Relaxed point defects in GeSi3 (I-42d)

Each is one defect in a periodic cell, named by the atoms that it adds and removes. Nearby atoms may have rearranged, and its site needn't be the most stable one. Unless it was free, the lattice is the bulk crystal's, which may come from another functional.

One interstitial Si atom (Ge12Si37, charge -2), loosely relaxed in r2SCAN:
49
Lattice="2.7469 -8.2406 -5.4932 2.7469 8.2406 -5.4932 8.2406 -2.7469 5.4932" pbc="T T T"
Ge 5.465 -2.778 -8.211
Si 6.88 -1.335 -6.868
Si 4.133 1.334 -6.866
Si 4.1 -4.212 -6.826
Si 5.47 -5.561 -5.498
Ge 8.229 -2.757 -5.494
Si 5.51 -0.01 -5.507
Ge 2.771 2.76 -5.531
Ge 12.844 -1.794 -4.982
Si 3.656 7.369 -4.965
Si 12.362 -4.096 -4.152
Si 4.186 -1.396 -4.164
Si 4.174 -6.945 -4.126
Si 6.813 -4.151 -4.133
Si 9.672 -1.373 -4.135
Si 6.827 1.378 -4.127
Si 4.169 4.151 -4.144
Si 5.491 -2.761 -2.761
Si 11.002 -2.762 -2.755
Ge 2.778 0.011 -2.834
Ge 8.237 -0.014 -2.77
Si 5.486 2.754 -2.773
Si 5.516 -8.222 -2.719
Ge 2.805 -5.501 -2.712
Ge 8.246 -5.497 -2.744
Si 9.45 -9.451 -1.608
Si 1.451 -1.495 -1.56
Si 9.611 -4.075 -1.351
Si 6.861 -1.418 -1.382
Si 4.116 1.41 -1.395
Si 9.621 1.417 -1.403
Si 6.862 4.1 -1.399
Si 6.845 -6.874 -1.344
Si 4.147 -4.068 -1.337
Si 2.752 -2.744 -0.061
Si 8.276 2.796 -0.06
Si 8.191 -8.206 -0.046
Ge 5.492 -5.478 -0.013
Ge 10.968 -5.529 0.006
Si 8.223 -2.749 -0.003
Ge 5.497 0.007 -0.014
Si 4.024 -1.341 1.331
Si 9.581 -1.347 1.323
Si 6.937 1.427 1.328
Si 9.577 -6.933 1.373
Si 6.894 -4.119 1.363
Ge 5.425 -2.753 2.647
Si 8.232 -5.53 2.675
Si 8.256 0.029 2.672

One interstitial Si atom (Ge12Si37, charge -4), loosely relaxed in r2SCAN:
49
Lattice="2.7469 -8.2406 -5.4932 2.7469 8.2406 -5.4932 8.2406 -2.7469 5.4932" pbc="T T T"
Ge 5.478 -0.066 -10.91
Ge 5.452 -2.835 -8.289
Si 4.363 1.13 -7.05
Si 6.874 -1.326 -6.864
Si 4.051 -4.22 -6.825
Ge 2.994 2.525 -5.789
Si 5.529 -5.503 -5.526
Ge 2.743 -2.732 -5.47
Ge 8.223 -2.686 -5.48
Si 5.571 -0.034 -5.485
Si 10.948 -0.016 -5.413
Si 4.13 4.036 -4.26
Si 4.238 -6.893 -4.151
Si 12.24 -4.222 -4.163
Si 6.845 -4.115 -4.126
Si 4.158 -1.32 -4.1
Si 6.84 1.394 -4.097
Si 9.649 -1.373 -4.021
Ge 2.825 -5.511 -2.806
Ge 8.286 -5.503 -2.766
Si 11.014 -2.81 -2.779
Si 5.494 -2.731 -2.766
Ge 2.701 0.085 -2.793
Si 5.452 2.78 -2.826
Si 5.509 -8.234 -2.725
Ge 8.224 0.009 -2.701
Si 10.976 2.736 -2.688
Si 6.728 4.199 -1.476
Si 6.916 -6.915 -1.353
Si 4.133 -4.069 -1.361
Si 1.382 -1.38 -1.365
Si 6.85 -1.41 -1.352
Si 4.13 1.465 -1.429
Si 9.628 -4.061 -1.347
Si 9.574 1.411 -1.302
Si 9.498 -9.678 -1.196
Si 8.057 2.903 -0.183
Ge 5.515 -5.49 -0.004
Si 2.742 -2.731 -0.012
Si 8.227 -2.729 0.011
Ge 5.475 0.047 -0.035
Si 9.35 1.041 1.02
Si 6.976 1.344 1.341
Si 9.569 -6.868 1.422
Si 6.918 -4.111 1.408
Si 4.083 -1.313 1.367
Si 9.47 -1.261 1.368
Ge 5.463 -2.716 2.713
Si 8.05 -0.115 2.965

One interstitial Si atom (Ge12Si37, charge -1, atomic moments summing to 0.4 μB), loosely relaxed in r2SCAN:
49
Lattice="2.7469 -8.2406 -5.4932 2.7469 8.2406 -5.4932 8.2406 -2.7469 5.4932" pbc="T T T"
Ge 5.482 -2.8 -8.205
Si 8.255 -0.009 -8.233
Si 6.869 -1.341 -6.873
Si 4.125 1.327 -6.877
Si 4.094 -4.206 -6.832
Si 5.487 -5.542 -5.517
Ge 8.236 -2.756 -5.508
Si 5.503 -0.009 -5.512
Ge 2.768 2.756 -5.528
Ge 12.837 -1.821 -4.919
Si 3.643 7.376 -4.904
Si 4.18 -1.391 -4.158
Si 4.202 -6.898 -4.104
Si 6.82 -4.14 -4.141
Si 12.341 -4.146 -4.104
Si 9.663 -1.371 -4.142
Si 6.831 1.376 -4.138
Si 4.175 4.136 -4.144
Ge 8.241 -5.495 -2.756
Si 5.497 -2.757 -2.769
Si 10.986 -2.758 -2.757
Ge 2.776 0.013 -2.824
Ge 8.24 -0.007 -2.777
Si 5.501 2.752 -2.777
Ge 2.768 -5.488 -2.732
Si 9.475 -9.449 -1.58
Si 1.45 -1.476 -1.529
Si 6.837 -6.875 -1.372
Si 4.156 -4.079 -1.361
Si 9.598 -4.079 -1.363
Si 6.865 -1.417 -1.394
Si 4.126 1.411 -1.408
Si 9.622 1.414 -1.405
Si 6.871 4.099 -1.402
Si 8.184 -8.192 -0.051
Si 2.761 -2.758 -0.062
Si 8.268 2.78 -0.059
Ge 5.495 -5.484 -0.026
Ge 10.966 -5.512 -0.001
Si 8.225 -2.745 -0.01
Ge 5.501 0.007 -0.025
Si 4.046 -1.355 1.326
Si 9.582 -1.357 1.329
Si 6.928 1.418 1.329
Si 9.561 -6.898 1.368
Si 6.895 -4.116 1.354
Si 8.226 -5.508 2.691
Ge 5.448 -2.752 2.661
Si 8.259 0.029 2.674

One interstitial Si atom (Ge12Si37, charge -3, atomic moments summing to 0.3 μB), loosely relaxed in r2SCAN:
49
Lattice="2.7469 -8.2406 -5.4932 2.7469 8.2406 -5.4932 8.2406 -2.7469 5.4932" pbc="T T T"
Ge 5.476 -0.052 -10.931
Ge 5.464 -2.824 -8.273
Si 8.249 0.003 -8.22
Si 4.315 1.141 -7.012
Si 6.877 -1.334 -6.852
Si 4.066 -4.22 -6.83
Ge 3.022 2.585 -5.746
Si 5.527 -5.51 -5.51
Ge 2.743 -2.745 -5.478
Ge 8.214 -2.695 -5.472
Si 5.562 -0.037 -5.484
Si 10.945 -0.01 -5.413
Si 12.255 -4.211 -4.163
Si 4.159 4.063 -4.219
Si 4.224 -6.897 -4.148
Si 6.838 -4.124 -4.11
Si 4.158 -1.341 -4.11
Si 6.835 1.394 -4.097
Si 9.645 -1.378 -4.037
Ge 2.807 -5.519 -2.799
Ge 8.276 -5.51 -2.757
Si 11.005 -2.812 -2.778
Si 5.485 -2.744 -2.758
Ge 2.707 0.069 -2.802
Si 5.458 2.772 -2.806
Ge 8.216 -0.001 -2.714
Si 10.982 2.739 -2.698
Si 6.725 4.193 -1.454
Si 4.118 -4.079 -1.359
Si 9.623 -4.074 -1.352
Si 1.38 -1.381 -1.368
Si 6.843 -1.417 -1.356
Si 4.122 1.449 -1.422
Si 6.893 -6.91 -1.346
Si 9.569 1.411 -1.331
Si 9.508 -9.646 -1.212
Si 8.082 2.899 -0.173
Ge 5.511 -5.482 0.009
Si 2.745 -2.724 -0.011
Si 8.226 -2.733 -0.002
Ge 5.474 0.036 -0.037
Si 9.366 1.067 0.982
Si 9.503 -1.266 1.321
Si 6.959 1.343 1.332
Si 9.569 -6.871 1.421
Si 6.918 -4.104 1.414
Si 4.08 -1.318 1.368
Ge 5.468 -2.715 2.732
Si 8.098 -0.111 2.902

One interstitial Si atom (Ge24Si73, charge +2), relaxed in r2SCAN:
97
Lattice="-8.2406 -8.2406 -5.4932 8.2406 -8.2406 -5.4932 5.4937 -5.4937 10.9864" pbc="T T T"
Si 1.446 -15.078 -9.587
Ge 0.004 -13.718 -8.231
Si -4.095 -12.334 -6.888
Si 1.38 -12.314 -6.861
Si 1.394 -17.795 -6.844
Si 0.002 -16.474 -5.484
Ge -2.739 -13.726 -5.481
Ge 2.743 -13.735 -5.493
Si -5.44 -10.986 -5.501
Si 0.002 -10.984 -5.494
Si 5.449 -10.988 -5.496
Ge 2.745 -8.236 -5.491
Si 4.157 -17.847 -4.123
Si 1.336 -15.104 -4.114
Si -1.322 -12.354 -4.12
Si 4.149 -12.376 -4.105
Si -4.142 -9.601 -4.108
Si 1.342 -9.62 -4.127
Si 6.784 -9.566 -4.08
Si -1.315 -6.883 -4.144
Si 4.158 -6.854 -4.137
Si 0.002 -8.251 -2.761
Ge -2.8 -5.563 -2.81
Ge 2.751 -5.487 -2.753
Ge 2.748 -16.478 -2.746
Si 0.004 -13.729 -2.747
Si 5.49 -13.745 -2.747
Ge -2.736 -10.991 -2.745
Ge 2.747 -10.984 -2.741
Ge 8.235 -10.992 -2.665
Si -5.489 -8.245 -2.743
Si 5.448 -8.183 -2.693
Si 4.097 -20.532 -1.405
Si -1.364 -15.064 -1.38
Si 4.124 -15.074 -1.376
Si 1.377 -12.404 -1.376
Si -1.368 -9.569 -1.382
Si 4.116 -9.583 -1.361
Si -4.131 -6.921 -1.358
Si 1.404 -6.936 -1.405
Si 6.884 -6.891 -1.363
Si -1.423 -4.136 -1.43
Si 6.839 -12.433 -1.347
Ge 5.505 -21.889 -0.007
Si 2.747 -19.212 0.001
Ge 0.008 -16.473 -0.005
Ge 5.498 -16.476 0.001
Si -2.728 -13.735 -0.003
Si 2.762 -13.728 -0.013
Si 8.247 -13.741 0.01
Ge -5.486 -10.992 0.006
Ge 0.01 -10.976 -0.012
Ge 5.496 -10.982 0.015
Si -2.748 -8.253 -0.009
Si 2.75 -8.245 0.012
Ge 0.003 -5.581 0.001
Si 0.005 -2.74 0.006
Si 1.441 -15.112 1.35
Si 4.089 -17.853 1.369
Si 6.907 -15.107 1.375
Si 4.083 -12.365 1.374
Si 9.568 -12.354 1.367
Si -1.415 -12.336 1.35
Si 1.413 -9.615 1.375
Si 6.922 -9.616 1.375
Si -1.432 -6.902 1.397
Si 4.102 -6.884 1.366
Si 1.463 -4.167 1.412
Si 2.76 -16.476 2.739
Si 8.239 -16.485 2.744
Ge 0.075 -13.66 2.677
Ge 5.498 -13.732 2.748
Ge 10.98 -13.727 2.737
Si -2.743 -10.978 2.734
Si 2.762 -10.976 2.739
Ge 5.515 -8.243 2.749
Si 8.247 -10.987 2.75
Ge 0.006 -8.254 2.759
Si 2.803 -5.55 2.799
Si 4.129 -15.152 4.112
Si -1.308 -15.087 4.056
Si 9.601 -15.131 4.1
Si 1.402 -12.297 4.124
Si 6.872 -12.32 4.112
Si -1.383 -9.658 4.121
Si 9.615 -9.65 4.114
Si 4.132 -9.65 4.11
Si 1.368 -6.839 4.131
Si 4.136 -4.153 4.13
Ge 2.754 -13.741 5.478
Si 0.003 -10.984 5.48
Si 5.495 -10.988 5.481
Ge 2.754 -8.254 5.487
Si 6.84 -9.624 6.845
Si 4.147 -6.848 6.848
Si 1.319 -9.608 6.85
Si 5.496 -8.235 8.194
